Relaxed structures from a DFT study of CF4 adsorbed on Rh(211)

They can include metastable forms and reference structures, such as a clean host or a free molecule. Learned potentials proposed many of the starting structures, and made any amorphous part.

A slab (CF4Rh72), relaxed in rev-vdW-DF2 with the first 36 atoms held:
77
Lattice="10.4379 0 0 -2.0876 10.227 0 0 0 27.5" pbc="T T F"
Rh 9.394 0.852 6
Rh 7.307 2.557 6
Rh 5.219 4.261 6
Rh 3.131 5.966 6
Rh 1.044 7.67 6
Rh -1.044 9.375 6
Rh 3.479 0 6.778
Rh 1.392 1.704 6.778
Rh -0.696 3.409 6.778
Rh 7.654 5.114 6.778
Rh 5.567 6.818 6.778
Rh 3.479 8.523 6.778
Rh 5.915 0.852 7.556
Rh 3.827 2.557 7.556
Rh 1.74 4.261 7.556
Rh -0.348 5.966 7.556
Rh 8.002 7.67 7.556
Rh 5.915 9.375 7.556
Rh 0 0 8.334
Rh 8.35 1.704 8.334
Rh 6.263 3.409 8.334
Rh 4.175 5.114 8.334
Rh 2.088 6.818 8.334
Rh 0 8.523 8.334
Rh 2.436 0.852 9.112
Rh 0.348 2.557 9.112
Rh 8.698 4.261 9.112
Rh 6.611 5.966 9.112
Rh 4.523 7.67 9.112
Rh 2.436 9.375 9.112
Rh 6.959 0 9.89
Rh 4.871 1.704 9.89
Rh 2.783 3.409 9.89
Rh 0.696 5.114 9.89
Rh -1.392 6.818 9.89
Rh 6.959 8.523 9.89
Rh 9.383 0.839 10.657
Rh 7.295 2.543 10.657
Rh 5.208 4.247 10.657
Rh 3.12 5.952 10.657
Rh 1.033 7.656 10.657
Rh -1.055 9.361 10.657
Rh 1.372 1.68 11.394
Rh 9.722 3.385 11.394
Rh 7.634 5.089 11.394
Rh 5.547 6.793 11.394
Rh 3.459 8.498 11.394
Rh 1.372 10.203 11.394
Rh 5.913 0.849 12.176
Rh 3.825 2.554 12.176
Rh 1.737 4.258 12.177
Rh -0.351 5.963 12.177
Rh 8 7.666 12.177
Rh 5.913 9.372 12.177
Rh 8.349 1.702 13.041
Rh 6.261 3.406 13.041
Rh 4.173 5.111 13.041
Rh 2.085 6.815 13.041
Rh -0.002 8.52 13.039
Rh 8.349 10.224 13.041
Rh 2.427 0.842 13.693
Rh 0.339 2.545 13.693
Rh 8.69 4.25 13.693
Rh 6.601 5.955 13.693
Rh 4.514 7.659 13.693
Rh 2.427 9.364 13.692
Rh 4.834 1.659 14.413
Rh 2.747 3.363 14.413
Rh 0.66 5.067 14.412
Rh 9.01 6.775 14.413
Rh 6.921 8.478 14.413
Rh 4.834 10.182 14.413
F 1.668 8.444 16.95
F -0.131 9.681 16.979
F -0.271 7.541 17.388
C 0.485 8.638 17.538
F 0.667 8.871 18.84

A slab (CF4Rh72), relaxed in rev-vdW-DF2 with the first 36 atoms held:
77
Lattice="10.4379 0 0 -2.0876 10.227 0 0 0 27.5" pbc="T T F"
Rh 9.394 0.852 6
Rh 7.307 2.557 6
Rh 5.219 4.261 6
Rh 3.131 5.966 6
Rh 1.044 7.67 6
Rh -1.044 9.375 6
Rh 3.479 0 6.778
Rh 1.392 1.704 6.778
Rh -0.696 3.409 6.778
Rh 7.654 5.114 6.778
Rh 5.567 6.818 6.778
Rh 3.479 8.523 6.778
Rh 5.915 0.852 7.556
Rh 3.827 2.557 7.556
Rh 1.74 4.261 7.556
Rh -0.348 5.966 7.556
Rh 8.002 7.67 7.556
Rh 5.915 9.375 7.556
Rh 0 0 8.334
Rh 8.35 1.704 8.334
Rh 6.263 3.409 8.334
Rh 4.175 5.114 8.334
Rh 2.088 6.818 8.334
Rh 0 8.523 8.334
Rh 2.436 0.852 9.112
Rh 0.348 2.557 9.112
Rh 8.698 4.261 9.112
Rh 6.611 5.966 9.112
Rh 4.523 7.67 9.112
Rh 2.436 9.375 9.112
Rh 6.959 0 9.89
Rh 4.871 1.704 9.89
Rh 2.783 3.409 9.89
Rh 0.696 5.114 9.89
Rh -1.392 6.818 9.89
Rh 6.959 8.523 9.89
Rh 9.383 0.839 10.657
Rh 7.295 2.543 10.657
Rh 5.208 4.247 10.657
Rh 3.12 5.952 10.657
Rh 1.032 7.657 10.657
Rh -1.055 9.361 10.657
Rh 1.372 1.68 11.394
Rh 9.722 3.384 11.394
Rh 7.635 5.089 11.394
Rh 5.547 6.793 11.394
Rh 3.459 8.498 11.394
Rh 1.372 10.203 11.394
Rh 5.913 0.85 12.176
Rh 3.825 2.554 12.177
Rh 1.736 4.258 12.177
Rh -0.35 5.962 12.177
Rh 8 7.667 12.177
Rh 5.913 9.372 12.176
Rh 8.348 1.702 13.041
Rh 6.261 3.407 13.041
Rh 4.173 5.111 13.041
Rh 2.086 6.816 13.039
Rh -0.002 8.52 13.041
Rh 8.348 10.224 13.041
Rh 2.427 0.841 13.693
Rh 0.339 2.546 13.693
Rh 8.689 4.251 13.693
Rh 6.602 5.955 13.693
Rh 4.515 7.66 13.692
Rh 2.427 9.364 13.692
Rh 4.834 1.659 14.413
Rh 2.748 3.363 14.413
Rh 0.661 5.071 14.413
Rh 9.008 6.774 14.413
Rh 6.922 8.477 14.413
Rh 4.834 10.182 14.413
F 3.558 6.798 16.957
F 1.884 8.199 16.964
F 1.538 6.083 17.373
C 2.393 7.103 17.531
F 2.581 7.321 18.834

A slab (CF4Rh72), relaxed in rev-vdW-DF2 with the first 36 atoms held:
77
Lattice="10.4379 0 0 -2.0876 10.227 0 0 0 27.5" pbc="T T F"
Rh 9.394 0.852 6
Rh 7.307 2.557 6
Rh 5.219 4.261 6
Rh 3.131 5.966 6
Rh 1.044 7.67 6
Rh -1.044 9.375 6
Rh 3.479 0 6.778
Rh 1.392 1.704 6.778
Rh -0.696 3.409 6.778
Rh 7.654 5.114 6.778
Rh 5.567 6.818 6.778
Rh 3.479 8.523 6.778
Rh 5.915 0.852 7.556
Rh 3.827 2.557 7.556
Rh 1.74 4.261 7.556
Rh -0.348 5.966 7.556
Rh 8.002 7.67 7.556
Rh 5.915 9.375 7.556
Rh 0 0 8.334
Rh 8.35 1.704 8.334
Rh 6.263 3.409 8.334
Rh 4.175 5.114 8.334
Rh 2.088 6.818 8.334
Rh 0 8.523 8.334
Rh 2.436 0.852 9.112
Rh 0.348 2.557 9.112
Rh 8.698 4.261 9.112
Rh 6.611 5.966 9.112
Rh 4.523 7.67 9.112
Rh 2.436 9.375 9.112
Rh 6.959 0 9.89
Rh 4.871 1.704 9.89
Rh 2.783 3.409 9.89
Rh 0.696 5.114 9.89
Rh -1.392 6.818 9.89
Rh 6.959 8.523 9.89
Rh 9.383 0.838 10.657
Rh 7.296 2.543 10.657
Rh 5.207 4.248 10.657
Rh 3.12 5.952 10.657
Rh 1.033 7.656 10.657
Rh -1.055 9.361 10.657
Rh 1.372 1.68 11.394
Rh 9.722 3.385 11.394
Rh 7.635 5.089 11.394
Rh 5.547 6.793 11.394
Rh 3.459 8.498 11.394
Rh 1.372 10.202 11.394
Rh 5.912 0.849 12.177
Rh 3.825 2.553 12.177
Rh 1.738 4.258 12.177
Rh -0.35 5.963 12.176
Rh 8 7.668 12.176
Rh 5.912 9.372 12.177
Rh 8.348 1.702 13.041
Rh 6.261 3.407 13.039
Rh 4.173 5.111 13.042
Rh 2.086 6.815 13.041
Rh -0.002 8.52 13.041
Rh 8.348 10.225 13.041
Rh 2.427 0.842 13.693
Rh 0.339 2.546 13.693
Rh 8.69 4.251 13.692
Rh 6.602 5.955 13.692
Rh 4.514 7.659 13.693
Rh 2.427 9.364 13.693
Rh 4.836 1.662 14.413
Rh 2.746 3.364 14.413
Rh 0.659 5.068 14.413
Rh 9.01 6.773 14.413
Rh 6.922 8.477 14.413
Rh 4.835 10.181 14.412
F 7.83 3.341 16.952
F 6.171 4.761 16.988
F 5.803 2.641 17.362
C 6.67 3.65 17.534
F 6.864 3.843 18.841

A slab (CF4Rh72), relaxed in rev-vdW-DF2 with the first 36 atoms held:
77
Lattice="10.4379 0 0 -2.0876 10.227 0 0 0 27.5" pbc="T T F"
Rh 9.394 0.852 6
Rh 7.307 2.557 6
Rh 5.219 4.261 6
Rh 3.131 5.966 6
Rh 1.044 7.67 6
Rh -1.044 9.375 6
Rh 3.479 0 6.778
Rh 1.392 1.704 6.778
Rh -0.696 3.409 6.778
Rh 7.654 5.114 6.778
Rh 5.567 6.818 6.778
Rh 3.479 8.523 6.778
Rh 5.915 0.852 7.556
Rh 3.827 2.557 7.556
Rh 1.74 4.261 7.556
Rh -0.348 5.966 7.556
Rh 8.002 7.67 7.556
Rh 5.915 9.375 7.556
Rh 0 0 8.334
Rh 8.35 1.704 8.334
Rh 6.263 3.409 8.334
Rh 4.175 5.114 8.334
Rh 2.088 6.818 8.334
Rh 0 8.523 8.334
Rh 2.436 0.852 9.112
Rh 0.348 2.557 9.112
Rh 8.698 4.261 9.112
Rh 6.611 5.966 9.112
Rh 4.523 7.67 9.112
Rh 2.436 9.375 9.112
Rh 6.959 0 9.89
Rh 4.871 1.704 9.89
Rh 2.783 3.409 9.89
Rh 0.696 5.114 9.89
Rh -1.392 6.818 9.89
Rh 6.959 8.523 9.89
Rh 9.383 0.839 10.657
Rh 7.295 2.543 10.657
Rh 5.208 4.247 10.657
Rh 3.12 5.952 10.657
Rh 1.033 7.656 10.657
Rh -1.055 9.361 10.657
Rh 1.372 1.68 11.394
Rh 9.722 3.385 11.394
Rh 7.634 5.089 11.394
Rh 5.547 6.793 11.394
Rh 3.459 8.498 11.394
Rh 1.372 10.203 11.394
Rh 5.912 0.849 12.177
Rh 3.825 2.554 12.176
Rh 1.737 4.258 12.176
Rh -0.35 5.963 12.177
Rh 7.999 7.667 12.177
Rh 5.913 9.371 12.177
Rh 8.348 1.702 13.041
Rh 6.261 3.406 13.041
Rh 4.173 5.111 13.041
Rh 2.085 6.816 13.041
Rh -0.002 8.52 13.042
Rh 8.348 10.225 13.038
Rh 2.427 0.842 13.692
Rh 0.339 2.546 13.692
Rh 8.689 4.25 13.693
Rh 6.602 5.955 13.693
Rh 4.514 7.66 13.693
Rh 2.426 9.364 13.693
Rh 4.834 1.659 14.413
Rh 2.747 3.364 14.413
Rh 0.659 5.068 14.413
Rh 9.01 6.772 14.412
Rh 6.923 8.479 14.413
Rh 4.833 10.183 14.413
F 10.029 1.405 16.943
F 1.397 0.179 16.988
F 7.8 9.495 17.369
C 0.194 0.371 17.533
F 0.33 0.618 18.837

A slab (CF4Rh72), relaxed in rev-vdW-DF2 with the first 36 atoms held:
77
Lattice="10.4379 0 0 -2.0876 10.227 0 0 0 27.5" pbc="T T F"
Rh 9.394 0.852 6
Rh 7.307 2.557 6
Rh 5.219 4.261 6
Rh 3.131 5.966 6
Rh 1.044 7.67 6
Rh -1.044 9.375 6
Rh 3.479 0 6.778
Rh 1.392 1.704 6.778
Rh -0.696 3.409 6.778
Rh 7.654 5.114 6.778
Rh 5.567 6.818 6.778
Rh 3.479 8.523 6.778
Rh 5.915 0.852 7.556
Rh 3.827 2.557 7.556
Rh 1.74 4.261 7.556
Rh -0.348 5.966 7.556
Rh 8.002 7.67 7.556
Rh 5.915 9.375 7.556
Rh 0 0 8.334
Rh 8.35 1.704 8.334
Rh 6.263 3.409 8.334
Rh 4.175 5.114 8.334
Rh 2.088 6.818 8.334
Rh 0 8.523 8.334
Rh 2.436 0.852 9.112
Rh 0.348 2.557 9.112
Rh 8.698 4.261 9.112
Rh 6.611 5.966 9.112
Rh 4.523 7.67 9.112
Rh 2.436 9.375 9.112
Rh 6.959 0 9.89
Rh 4.871 1.704 9.89
Rh 2.783 3.409 9.89
Rh 0.696 5.114 9.89
Rh -1.392 6.818 9.89
Rh 6.959 8.523 9.89
Rh 9.383 0.838 10.657
Rh 7.295 2.543 10.657
Rh 5.208 4.247 10.657
Rh 3.12 5.952 10.657
Rh 1.033 7.656 10.657
Rh -1.055 9.361 10.657
Rh 1.372 1.68 11.393
Rh 9.722 3.385 11.393
Rh 7.635 5.089 11.394
Rh 5.547 6.793 11.394
Rh 3.459 8.498 11.394
Rh 1.372 10.203 11.394
Rh 5.912 0.849 12.177
Rh 3.825 2.554 12.177
Rh 1.738 4.259 12.176
Rh -0.35 5.963 12.177
Rh 8 7.667 12.177
Rh 5.913 9.372 12.177
Rh 8.348 1.702 13.04
Rh 6.261 3.406 13.042
Rh 4.173 5.111 13.041
Rh 2.086 6.816 13.041
Rh -0.002 8.52 13.041
Rh 8.348 10.225 13.041
Rh 2.427 0.842 13.693
Rh 0.34 2.546 13.69
Rh 8.69 4.25 13.693
Rh 6.602 5.955 13.693
Rh 4.515 7.66 13.693
Rh 2.426 9.364 13.693
Rh 4.834 1.659 14.413
Rh 2.746 3.364 14.414
Rh 0.659 5.068 14.413
Rh 9.009 6.773 14.413
Rh 6.922 8.477 14.413
Rh 4.833 10.183 14.413
F 9.176 1.153 16.926
F 9.25 3.291 17.358
F 0.634 2.094 17.456
C 9.754 2.095 17.676
F 9.518 1.843 18.966
